Relaxed structures: Sn2In2STe4

In Sn2In2STe4, every Sn atom was replaced by Ge or Pb. Each began in the structure of Sn2In2STe4, and the atoms and the lattice relaxed within its symmetry.

Sn2In2STe4 (P-3m1), relaxed in rev-vdW-DF2 (VASP):
{"group": "P-3m1", "cell": {"a": 4.307, "c": 16.881}, "sites": [["In", "2c", 0, 0, 0.322], ["S", "1a", 0, 0, 0], ["Sn", "2d", "1/3", "2/3", 0.0919], ["Te", "2d", "1/3", "2/3", 0.4104], ["Te", "2d", "1/3", "2/3", 0.7961]]}

Sn2In2STe4 (P-3m1), relaxed in SCAN+rVV10 (VASP):
{"group": "P-3m1", "cell": {"a": 4.272, "c": 17.078}, "sites": [["In", "2c", 0, 0, 0.3178], ["S", "1a", 0, 0, 0], ["Sn", "2d", "1/3", "2/3", 0.0915], ["Te", "2d", "1/3", "2/3", 0.4035], ["Te", "2d", "1/3", "2/3", 0.7983]]}

Ge2In2STe4 (P-3m1), unstable to distortion according to a learned potential, relaxed in rVV10 (our DFT code):
{"group": "P-3m1", "cell": {"a": 4.256, "c": 16.72}, "sites": [["Ge", "2d", "1/3", "2/3", 0.0863], ["In", "2c", 0, 0, 0.3145], ["S", "1a", 0, 0, 0], ["Te", "2d", "1/3", "2/3", 0.4073], ["Te", "2d", "1/3", "2/3", 0.8094]]}

Ge2In2STe4 (P-3m1), unstable to distortion according to a learned potential, relaxed in rev-vdW-DF2 (VASP):
{"group": "P-3m1", "cell": {"a": 4.196, "c": 16.498}, "sites": [["Ge", "2d", "1/3", "2/3", 0.0845], ["In", "2c", 0, 0, 0.3118], ["S", "1a", 0, 0, 0], ["Te", "2d", "1/3", "2/3", 0.4053], ["Te", "2d", "1/3", "2/3", 0.8115]]}

Ge2In2STe4 (P-3m1), unstable to distortion according to a learned potential, relaxed in LDA (CP2K):
{"group": "P-3m1", "cell": {"a": 4.122, "c": 16.169}, "sites": [["Ge", "2d", "1/3", "2/3", 0.0836], ["In", "2c", 0, 0, 0.3105], ["S", "1a", 0, 0, 0], ["Te", "2d", "1/3", "2/3", 0.4049], ["Te", "2d", "1/3", "2/3", 0.8133]]}

Pb2In2STe4 (P-3m1), relaxed in rVV10 (our DFT code):
{"group": "P-3m1", "cell": {"a": 4.392, "c": 17.352}, "sites": [["In", "2c", 0, 0, 0.329], ["Pb", "2d", "1/3", "2/3", 0.0961], ["S", "1a", 0, 0, 0], ["Te", "2d", "1/3", "2/3", 0.4153], ["Te", "2d", "1/3", "2/3", 0.7854]]}

Pb2In2STe4 (P-3m1), relaxed in rev-vdW-DF2 (VASP):
{"group": "P-3m1", "cell": {"a": 4.328, "c": 17.232}, "sites": [["In", "2c", 0, 0, 0.327], ["Pb", "2d", "1/3", "2/3", 0.0956], ["S", "1a", 0, 0, 0], ["Te", "2d", "1/3", "2/3", 0.4133], ["Te", "2d", "1/3", "2/3", 0.7861]]}

Pb2In2STe4 (P-3m1), relaxed in SCAN+rVV10 (VASP):
{"group": "P-3m1", "cell": {"a": 4.289, "c": 17.424}, "sites": [["In", "2c", 0, 0, 0.3221], ["Pb", "2d", "1/3", "2/3", 0.0947], ["S", "1a", 0, 0, 0], ["Te", "2d", "1/3", "2/3", 0.4061], ["Te", "2d", "1/3", "2/3", 0.7893]]}

Pb2In2STe4 (P-3m1), relaxed in LDA (CP2K):
{"group": "P-3m1", "cell": {"a": 4.251, "c": 16.801}, "sites": [["In", "2c", 0, 0, 0.3257], ["Pb", "2d", "1/3", "2/3", 0.0948], ["S", "1a", 0, 0, 0], ["Te", "2d", "1/3", "2/3", 0.4134], ["Te", "2d", "1/3", "2/3", 0.7882]]}

Ge2In2STe4 (P-3m1), held on the lattice of Sn2In2STe4, relaxed in r2SCAN+rVV10 (our DFT code):
{"group": "P-3m1", "cell": {"a": 4.278, "c": 17.025}, "sites": [["Ge", "2d", "1/3", "2/3", 0.081], ["In", "2c", 0, 0, 0.2983], ["S", "1a", 0, 0, 0], ["Te", "2d", "1/3", "2/3", 0.3846], ["Te", "2d", "1/3", "2/3", 0.8209]]}

Ge2In2STe4 (P-3m1), held on the lattice of Sn2In2STe4, relaxed in rVV10 (our DFT code):
{"group": "P-3m1", "cell": {"a": 4.369, "c": 17.073}, "sites": [["Ge", "2d", "1/3", "2/3", 0.0846], ["In", "2c", 0, 0, 0.3085], ["S", "1a", 0, 0, 0], ["Te", "2d", "1/3", "2/3", 0.3969], ["Te", "2d", "1/3", "2/3", 0.8142]]}

Ge2In2STe4 (P-3m1), held on the lattice of Sn2In2STe4, relaxed in rev-vdW-DF2 (VASP):
{"group": "P-3m1", "cell": {"a": 4.307, "c": 16.882}, "sites": [["Ge", "2d", "1/3", "2/3", 0.0819], ["In", "2c", 0, 0, 0.3032], ["S", "1a", 0, 0, 0], ["Te", "2d", "1/3", "2/3", 0.3918], ["Te", "2d", "1/3", "2/3", 0.8179]]}

Ge2In2STe4 (P-3m1), held on the lattice of Sn2In2STe4, relaxed in SCAN+rVV10 (VASP):
{"group": "P-3m1", "cell": {"a": 4.272, "c": 17.074}, "sites": [["Ge", "2d", "1/3", "2/3", 0.0796], ["In", "2c", 0, 0, 0.2931], ["S", "1a", 0, 0, 0], ["Te", "2d", "1/3", "2/3", 0.3793], ["Te", "2d", "1/3", "2/3", 0.8239]]}

Ge2In2STe4 (P-3m1), held on the lattice of Sn2In2STe4, relaxed in LDA (CP2K):
{"group": "P-3m1", "cell": {"a": 4.238, "c": 16.482}, "sites": [["Ge", "2d", "1/3", "2/3", 0.0809], ["In", "2c", 0, 0, 0.3022], ["S", "1a", 0, 0, 0], ["Te", "2d", "1/3", "2/3", 0.3914], ["Te", "2d", "1/3", "2/3", 0.8194]]}
